Relaxed surfaces of La2InTe (P4/mmm)

Miller indices refer to the conventional cell with roughly a = 4.0 Å, c = 7.9 Å. A slab's termination, or an adsorbate's site, needn't be the most stable one. Unless it was free, the lattice is the bulk crystal's, which may come from another functional.

A (001) slab (4 In, 8 La and 4 Te atoms, net moment 1.2 μB), relaxed in r2SCAN+rVV10:
16
Lattice="5.368 0 0 0 5.368 0 0 0 32.7237" pbc="T T F"
Te 0 0 8.099
La 2.684 0 9.945
La 0 2.684 9.945
In 2.684 2.684 12.039
In 0 0 12.191
La 2.684 0 14.292
La 0 2.684 14.292
Te 2.684 2.684 16.316
Te 0 0 16.408
La 2.684 0 18.432
La 0 2.684 18.432
In 2.684 2.684 20.533
In 0 0 20.685
La 2.684 0 22.779
La 0 2.684 22.779
Te 2.684 2.684 24.625

A (001) slab (2 In, 4 La and 2 Te atoms, net moment 1.3 μB), relaxed in r2SCAN+rVV10 with the first 4 atoms held:
8
Lattice="3.7958 0 0 0 3.7958 0 0 0 30.5155" pbc="T T F"
La 1.898 1.898 11.945
In 0 0 14.154
La 1.898 1.898 16.362
Te 0 0 18.425
La 1.898 1.898 7.94
Te 0 0 9.812
La 1.898 1.898 20.482
In 0 0 22.511
